Relaxed surfaces of Ge8Te7Se (R3m)

Miller indices refer to the conventional cell with roughly a = 8.4 Å, c = 22.1 Å. A slab's termination, or an adsorbate's site, needn't be the most stable one. Unless it was free, the lattice is the bulk crystal's, which may come from another functional.

A (13-44) slab (48 Ge, 6 Se and 42 Te atoms), relaxed in r2SCAN+D4 with the first 32 atoms held:
96
Lattice="12.0925 0 0 -1.4594 19.4082 0 0 0 24.7101" pbc="T T F"
Ge 5.436 6.185 10.904
Ge 11.373 6.165 10.894
Ge 4.616 15.834 10.877
Ge 10.654 15.844 10.882
Te 2.051 6.448 11.028
Te 1.339 16.137 11.021
Te 7.385 16.136 11.02
Se 8.031 6.525 11.064
Ge 1.736 12.971 11.712
Ge 8.522 3.287 11.834
Ge 7.793 12.997 11.821
Ge 2.466 3.186 11.883
Te 5.271 3.562 11.954
Te 11.316 3.563 11.953
Te 4.541 13.264 11.958
Te 10.586 13.264 11.959
Ge 5.691 0.428 12.768
Ge 11.848 0.448 12.777
Ge 4.973 10.107 12.756
Ge 11.028 10.097 12.751
Te 8.462 0.711 12.902
Se 2.35 0.788 12.938
Te 1.703 10.399 12.894
Te 7.75 10.4 12.894
Ge 8.148 7.234 13.586
Ge 2.111 7.26 13.695
Ge 1.382 16.958 13.708
Te 4.905 7.527 13.833
Te 10.952 7.527 13.832
Ge 7.418 16.857 13.757
Te 4.175 17.234 13.827
Te 10.222 17.233 13.828
Te 1.896 8.362 7.241
Te 7.947 8.358 7.287
Te 1.206 18.099 7.308
Ge 5.228 8.22 7.432
Ge 11.259 8.21 7.43
Ge 4.68 17.945 7.433
Ge 10.56 17.993 7.398
Se 7.204 18.012 7.477
Te 5.017 5.614 8.141
Te 4.294 15.33 8.111
Te 10.312 15.389 8.097
Te 11.013 5.614 8.158
Ge 2.281 5.794 8.329
Ge 1.55 15.54 8.313
Ge 7.571 15.593 8.3
Ge 8.283 5.834 8.549
Te 2.339 2.518 9.193
Te 8.379 2.553 9.156
Te 7.652 12.257 9.175
Se 1.58 12.155 9.321
Ge 5.654 2.481 9.402
Ge 11.694 2.471 9.403
Ge 4.918 12.183 9.383
Ge 11.164 12.172 9.383
Ge 1.997 9.376 9.811
Ge 8.047 9.457 9.803
Ge 7.349 19.049 9.822
Te 4.81 9.402 9.947
Te 10.863 9.407 9.941
Ge 1.313 19.092 9.859
Te 4.105 19.114 9.947
Te 10.139 19.116 9.948
Te 2.035 4.629 14.819
Te 8.085 4.637 14.775
Te 1.296 14.334 14.763
Se 7.267 14.453 14.788
Ge 5.291 4.376 15.035
Ge 11.345 4.356 15.044
Ge 4.644 14.111 14.997
Ge 10.605 14.055 14.969
Ge 2.605 1.399 15.403
Ge 8.699 1.387 15.544
Ge 8.004 11.083 15.54
Te 5.279 1.675 15.614
Te 11.37 1.656 15.649
Ge 1.953 10.994 15.562
Te 4.616 11.406 15.66
Te 10.67 11.384 15.662
Ge 11.359 8.229 16.496
Ge 5.174 8.253 16.503
Se 1.817 8.395 16.462
Ge 4.396 17.899 16.507
Ge 10.437 17.859 16.505
Te 7.908 8.479 16.613
Te 7.149 18.142 16.649
Te 1.096 18.164 16.605
Ge 7.521 15.404 17.113
Ge 8.348 5.788 17.224
Ge 2.253 5.931 17.216
Ge 1.506 15.477 17.23
Te 4.957 5.691 17.521
Te 11.041 5.658 17.526
Te 4.213 15.338 17.51
Te 10.232 15.292 17.474

A (11-20) slab (24 Ge, 3 Se and 21 Te atoms), relaxed in r2SCAN+rVV10 with the first 24 atoms held:
48
Lattice="8.8049 0 0 1.0021 12.0509 0 0 0 26.6994" pbc="T T F"
Ge 7.28 9.054 11.183
Te 2.513 0.203 11.275
Te 6.916 0.204 11.281
Ge 6.847 3.013 11.271
Te 3.014 6.23 11.274
Te 7.416 6.229 11.28
Ge 2.946 9.039 11.284
Ge 2.376 3.029 11.372
Te 4.968 3.212 13.35
Se 0.674 3.287 13.35
Ge 0.514 5.904 13.35
Ge 4.875 6.007 13.35
Te 5.468 9.238 13.35
Te 1.084 9.254 13.35
Ge 1.002 12.041 13.35
Ge 5.364 12.025 13.35
Ge 2.376 3.029 15.327
Te 2.513 0.203 15.424
Te 6.916 0.204 15.419
Ge 6.847 3.013 15.429
Te 3.014 6.23 15.425
Te 7.416 6.229 15.42
Ge 2.946 9.039 15.415
Ge 7.28 9.054 15.516
Te 6.932 0.284 7.173
Te 7.389 6.34 7.194
Ge 7.176 2.977 7.47
Ge 7.613 9.039 7.533
Te 0.579 3.181 9.128
Te 1.096 9.207 9.098
Te 5.081 3.361 9.214
Ge 9.252 5.946 9.162
Se 5.727 9.445 9.214
Ge 9.777 11.968 9.175
Ge 5.407 6.086 9.29
Ge 5.949 11.994 9.254
Ge 5.407 6.086 17.409
Ge 5.949 11.994 17.445
Te 5.081 3.361 17.485
Ge 9.252 5.946 17.537
Se 5.727 9.445 17.485
Ge 9.777 11.968 17.524
Te 0.579 3.181 17.571
Te 1.096 9.207 17.602
Ge 7.176 2.977 19.23
Ge 7.613 9.039 19.167
Te 6.932 0.284 19.526
Te 7.389 6.34 19.505

A (11-20) slab (40 Ge, 5 Se and 35 Te atoms), relaxed in r2SCAN+rVV10 with the first 24 atoms held:
80
Lattice="8.8049 0 0 1.0021 12.0509 0 0 0 34.9881" pbc="T T F"
Ge 2.376 3.029 15.327
Te 2.513 0.203 15.424
Te 6.916 0.204 15.419
Ge 6.847 3.013 15.429
Te 3.014 6.23 15.425
Te 7.416 6.229 15.42
Ge 2.946 9.039 15.415
Ge 7.28 9.054 15.516
Te 0.564 3.213 17.494
Te 4.986 3.228 17.494
Ge 4.903 6.016 17.494
Ge 9.265 5.999 17.494
Te 1.067 9.238 17.494
Se 5.577 9.312 17.494
Ge 5.418 11.93 17.494
Ge 9.778 12.032 17.494
Ge 7.28 9.054 19.472
Te 2.513 0.203 19.564
Te 6.916 0.204 19.569
Ge 6.847 3.013 19.559
Te 3.014 6.23 19.563
Te 7.416 6.229 19.568
Ge 2.946 9.039 19.573
Ge 2.376 3.029 19.661
Te 7.021 0.299 7.18
Te 7.459 6.358 7.208
Ge 7.236 3.002 7.488
Ge 7.673 9.071 7.564
Te 1.158 9.216 9.117
Te 0.625 3.197 9.161
Ge 9.284 5.964 9.229
Ge 1.019 11.982 9.235
Ge 6.08 12.028 9.224
Te 5.188 3.406 9.261
Ge 5.531 6.141 9.256
Se 5.878 9.482 9.301
Te 2.529 0.233 11.283
Te 6.946 0.236 11.313
Ge 6.981 3.067 11.312
Te 3.01 6.235 11.284
Te 7.435 6.27 11.324
Ge 2.943 8.961 11.334
Ge 7.471 9.109 11.291
Ge 2.396 2.964 11.427
Te 4.964 3.226 13.339
Ge 4.88 6.018 13.324
Te 5.477 9.257 13.335
Ge 5.376 12.047 13.324
Se 0.687 3.302 13.374
Ge 0.733 5.87 13.404
Te 1.095 9.273 13.376
Ge 1.208 12.025 13.419
Te 4.964 3.226 21.649
Se 0.687 3.302 21.614
Ge 0.733 5.87 21.584
Te 1.095 9.273 21.612
Ge 1.208 12.025 21.569
Ge 4.88 6.018 21.664
Te 5.477 9.257 21.653
Ge 5.376 12.047 21.665
Ge 2.396 2.964 23.561
Te 2.529 0.233 23.705
Te 6.946 0.236 23.675
Ge 6.981 3.067 23.677
Te 3.01 6.235 23.704
Te 7.435 6.27 23.664
Ge 2.943 8.961 23.654
Ge 7.471 9.109 23.697
Te 5.188 3.406 25.727
Ge 5.531 6.141 25.732
Se 5.878 9.482 25.687
Te 0.625 3.197 25.827
Ge 9.284 5.964 25.759
Ge 1.019 11.982 25.753
Ge 6.08 12.028 25.765
Te 1.158 9.216 25.871
Ge 7.673 9.071 27.424
Ge 7.236 3.002 27.5
Te 7.021 0.299 27.808
Te 7.459 6.358 27.78
